Relaxed structures: I4/mcm Ta5Ge3(110) on Fm-3m Au(111)

1 cell of Ta5Ge3(110) on 5 of Au(111), with [001] along [1-21]; the film is strained by +2.0% and −2.1% in the plane and +0.2% along its normal. The learned potential PET-MAD placed the film on the substrate, for up to three pairs of terminations. DFT then relaxed up to 6 Å on each side of the interface, with the rest of the substrate held and the rest of the film rigid, and the same atoms of each slab alone.

The interface (25 Au, 12 Ge and 20 Ta atoms), relaxed in r2SCAN+rVV10:
57
Lattice="0 5.0357 0 -7.2684 -2.5178 0 0 0 38.4" pbc="T T F"
Au -7.267 -0.842 6.79
Au -4.36 -0.842 6.79
Au -5.813 1.676 6.79
Au -2.906 1.676 6.79
Au -1.452 4.194 6.79
Au -5.814 -0.004 9.217
Au -2.907 -0.004 9.217
Au -4.361 2.514 9.217
Au -1.454 2.514 9.217
Au 0 5.032 9.217
Au -5.815 -1.679 11.589
Au -4.361 0.839 11.589
Au -1.454 0.839 11.589
Au -2.907 3.357 11.589
Au 0 3.357 11.589
Au -7.25 -0.789 13.875
Au -5.781 1.705 13.946
Au -1.485 4.214 13.911
Au -4.358 -0.882 13.973
Au -2.974 1.635 14.077
Au -7.255 -2.4 16.174
Au -1.389 2.527 16.218
Au -5.799 0.106 16.3
Au -3.068 -0.382 16.444
Au -4.022 2.107 17.133
Ta -6.022 -1.557 18.491
Ta -1.648 0.894 18.451
Ge -0.219 3.469 18.488
Ta -2.832 3.474 19.385
Ta -4.914 0.853 19.464
Ge -5.06 -1.637 20.918
Ge -2.636 0.931 20.895
Ta -0.209 2.167 20.902
Ta -0.229 4.694 20.923
Ta -4.944 0.912 22.324
Ta -2.762 3.434 22.312
Ge -0.22 3.425 23.28
Ta -6.008 -1.617 23.427
Ta -1.708 0.922 23.42
Ge -3.858 -0.347 24.455
Ge -3.856 2.17 24.456
Ta -6.027 0.908 25.506
Ta -1.684 3.432 25.502
Ge -0.217 0.908 25.651
Ta -4.939 -1.611 26.578
Ta -2.771 0.911 26.578
Ge -5.064 0.908 28.023
Ta -0.223 2.164 28.033
Ge -2.648 3.428 28.021
Ta -0.222 4.688 28.032
Ta -4.963 -1.611 29.427
Ta -2.745 0.909 29.426
Ta -6.026 0.908 30.5
Ge -0.217 0.911 30.491
Ta -1.684 3.424 30.498
Ge -3.853 -0.349 31.603
Ge -3.849 2.169 31.605

The strained slab of I4/mcm Ta5Ge3(110) alone (12 Ge and 20 Ta atoms), relaxed in r2SCAN+rVV10:
32
Lattice="0 5.0357 0 -7.2684 -2.5178 0 0 0 26.88" pbc="T T F"
Ge -0.243 3.447 6.8
Ta -6.074 -1.578 6.962
Ta -1.68 0.92 6.964
Ta -4.946 0.951 7.925
Ta -2.81 3.426 7.924
Ta -0.251 2.188 9.331
Ta -0.237 4.706 9.332
Ge -5.106 -1.579 9.362
Ge -2.65 0.919 9.364
Ta -4.974 0.936 10.758
Ta -2.781 3.44 10.758
Ge -0.243 3.446 11.715
Ta -6.032 -1.599 11.881
Ta -1.724 0.938 11.882
Ge -3.88 -0.329 12.901
Ge -3.878 2.188 12.901
Ta -1.706 3.45 13.948
Ta -6.05 0.926 13.951
Ge -0.24 0.926 14.096
Ta -4.961 -1.593 15.024
Ta -2.793 0.929 15.024
Ge -5.087 0.927 16.469
Ta -0.245 2.182 16.478
Ge -2.671 3.446 16.466
Ta -0.244 4.706 16.477
Ta -4.986 -1.593 17.872
Ta -2.767 0.927 17.871
Ta -6.048 0.926 18.946
Ge -0.239 0.929 18.936
Ta -1.707 3.443 18.943
Ge -3.875 -0.331 20.048
Ge -3.871 2.187 20.05

The interface (25 Au, 12 Ge and 20 Ta atoms), relaxed in r2SCAN+rVV10:
57
Lattice="0 5.0357 0 -7.2684 -2.5178 0 0 0 38.4" pbc="T T F"
Au -7.267 -0.842 6.588
Au -4.36 -0.842 6.588
Au -5.813 1.676 6.588
Au -2.906 1.676 6.588
Au -1.452 4.194 6.588
Au -5.814 -0.004 9.016
Au -2.907 -0.004 9.016
Au -4.361 2.514 9.016
Au -1.454 2.514 9.016
Au 0 5.032 9.016
Au -5.815 -1.679 11.387
Au -4.361 0.839 11.387
Au -1.454 0.839 11.387
Au -2.907 3.357 11.387
Au 0 3.357 11.387
Au -2.828 1.633 13.726
Au -5.811 1.697 13.73
Au -1.48 4.155 13.706
Au -7.216 -0.804 13.826
Au -4.372 -0.741 13.757
Au -4.241 2.555 15.873
Au -0.167 -0.057 15.992
Au -1.425 2.499 16.24
Au -3.017 0.019 16.349
Au -5.811 -0.495 17.268
Ge -5.711 1.953 17.774
Ta -3.497 3.254 18.642
Ge -2.063 0.746 18.741
Ta -0.649 3.284 18.742
Ta -6.811 -1.712 19.765
Ta -4.593 0.644 19.754
Ge -4.475 3.209 21.145
Ta -2.082 -0.528 21.193
Ge -6.913 0.768 21.179
Ta -2.052 1.994 21.192
Ta -6.777 -1.782 22.616
Ta -4.61 0.724 22.612
Ge -2.06 0.733 23.551
Ta -0.599 3.246 23.696
Ta -3.522 3.253 23.698
Ge -5.696 -0.526 24.746
Ge -5.698 1.992 24.745
Ta -3.525 0.736 25.792
Ta -0.599 0.73 25.795
Ge -2.058 3.248 25.941
Ta -6.785 0.735 26.881
Ta -4.606 3.247 26.88
Ge -6.909 -1.75 28.293
Ta -2.046 -0.529 28.329
Ge -4.486 0.698 28.291
Ta -2.08 1.991 28.333
Ta -6.771 0.821 29.731
Ta -4.614 3.16 29.724
Ta -3.531 0.713 30.745
Ta -0.595 0.752 30.747
Ge -2.056 3.261 30.792
Ge -5.694 -0.528 31.769

The strained slab of I4/mcm Ta5Ge3(110) alone (12 Ge and 20 Ta atoms), relaxed in r2SCAN+rVV10:
32
Lattice="0 5.0357 0 -7.2684 -2.5178 0 0 0 28" pbc="T T F"
Ge -5.677 2.045 6.968
Ge -2.044 0.786 7.909
Ta -3.545 3.282 7.994
Ta -0.542 3.326 7.993
Ta -6.738 -1.63 9.003
Ta -4.617 0.685 9.004
Ta -2.067 -0.475 10.426
Ge -6.9 0.835 10.442
Ta -2.02 2.046 10.426
Ge -4.455 3.256 10.443
Ta -6.767 -1.726 11.868
Ta -4.588 0.781 11.869
Ge -2.043 0.786 12.806
Ta -3.505 3.307 12.953
Ta -0.582 3.299 12.951
Ge -5.679 -0.472 14
Ge -5.681 2.046 14
Ta -3.507 0.79 15.047
Ta -0.582 0.783 15.05
Ge -2.041 3.302 15.195
Ta -6.768 0.789 16.136
Ta -4.59 3.3 16.135
Ge -6.892 -1.697 17.548
Ge -4.469 0.752 17.546
Ta -2.029 -0.476 17.583
Ta -2.063 2.045 17.588
Ta -6.754 0.875 18.986
Ta -4.597 3.214 18.979
Ta -3.514 0.767 20
Ta -0.578 0.806 20.002
Ge -2.039 3.315 20.046
Ge -5.677 -0.474 21.023

The interface (25 Au, 12 Ge and 20 Ta atoms), relaxed in r2SCAN+rVV10:
57
Lattice="0 5.0357 0 -7.2684 -2.5178 0 0 0 38.4" pbc="T T F"
Au -7.267 -0.842 6.852
Au -4.36 -0.842 6.852
Au -5.813 1.676 6.852
Au -2.906 1.676 6.852
Au -1.452 4.194 6.852
Au -5.814 -0.004 9.28
Au -2.907 -0.004 9.28
Au -4.361 2.514 9.28
Au -1.454 2.514 9.28
Au 0 5.032 9.28
Au -5.815 -1.679 11.651
Au -4.361 0.839 11.651
Au -1.454 0.839 11.651
Au -2.907 3.357 11.651
Au 0 3.357 11.651
Au -4.299 -0.874 13.967
Au -5.76 1.719 13.971
Au -0.045 1.719 13.961
Au -1.513 4.156 13.962
Au -2.91 1.603 14.327
Au -5.654 0.036 16.145
Au -0.204 0.048 16.145
Au -4.364 2.584 16.628
Au -1.511 2.6 16.624
Au -2.93 0.022 17.172
Ge -6.629 0.129 18.423
Ge -6.47 2.65 18.41
Ta -4.38 -1.087 19.378
Ge -2.92 1.454 19.425
Ta -1.45 3.938 19.364
Ta -5.444 1.384 20.504
Ta -0.394 1.386 20.501
Ge -5.332 -1.12 21.878
Ta -2.923 0.143 21.884
Ta -2.924 2.662 21.898
Ge -0.516 3.91 21.873
Ta -5.474 1.396 23.33
Ta -0.375 1.406 23.329
Ge -2.922 1.4 24.266
Ta -4.385 -1.115 24.413
Ta -1.461 3.913 24.411
Ge -6.559 0.142 25.46
Ge -6.561 2.66 25.46
Ta -4.387 1.403 26.507
Ta -1.462 1.397 26.51
Ge -2.923 3.917 26.662
Ta -5.469 -1.117 27.609
Ta -0.38 3.916 27.607
Ge -5.353 1.398 28.992
Ge -0.5 1.4 28.996
Ta -2.925 0.138 29.059
Ta -2.926 2.657 29.06
Ta -5.5 -1.12 30.458
Ta -0.351 3.918 30.455
Ta -4.327 1.4 31.381
Ta -1.51 1.402 31.388
Ge -2.924 3.917 31.539

The strained slab of I4/mcm Ta5Ge3(110) alone (12 Ge and 20 Ta atoms), relaxed in r2SCAN+rVV10:
32
Lattice="0 5.0357 0 -7.2684 -2.5178 0 0 0 26.88" pbc="T T F"
Ge -6.569 0.131 6.836
Ge -6.569 2.649 6.842
Ta -4.42 -1.124 7.95
Ge -2.935 1.39 7.896
Ta -1.449 3.903 7.95
Ta -5.446 1.382 8.979
Ta -0.424 1.397 8.978
Ge -5.369 -1.126 10.398
Ta -2.934 0.125 10.409
Ta -2.936 2.654 10.409
Ge -0.5 3.905 10.397
Ta -5.483 1.386 11.859
Ta -0.386 1.394 11.858
Ge -2.934 1.39 12.78
Ta -4.397 -1.125 12.927
Ta -1.473 3.902 12.925
Ge -6.57 0.131 13.975
Ge -6.572 2.649 13.974
Ta -4.399 1.393 15.021
Ta -1.473 1.387 15.024
Ge -2.935 3.907 15.176
Ta -5.481 -1.128 16.123
Ta -0.392 3.906 16.121
Ge -5.365 1.387 17.507
Ge -0.511 1.389 17.51
Ta -2.937 0.128 17.573
Ta -2.938 2.647 17.574
Ta -5.512 -1.131 18.972
Ta -0.363 3.908 18.969
Ta -4.339 1.39 19.895
Ta -1.522 1.392 19.902
Ge -2.936 3.907 20.053
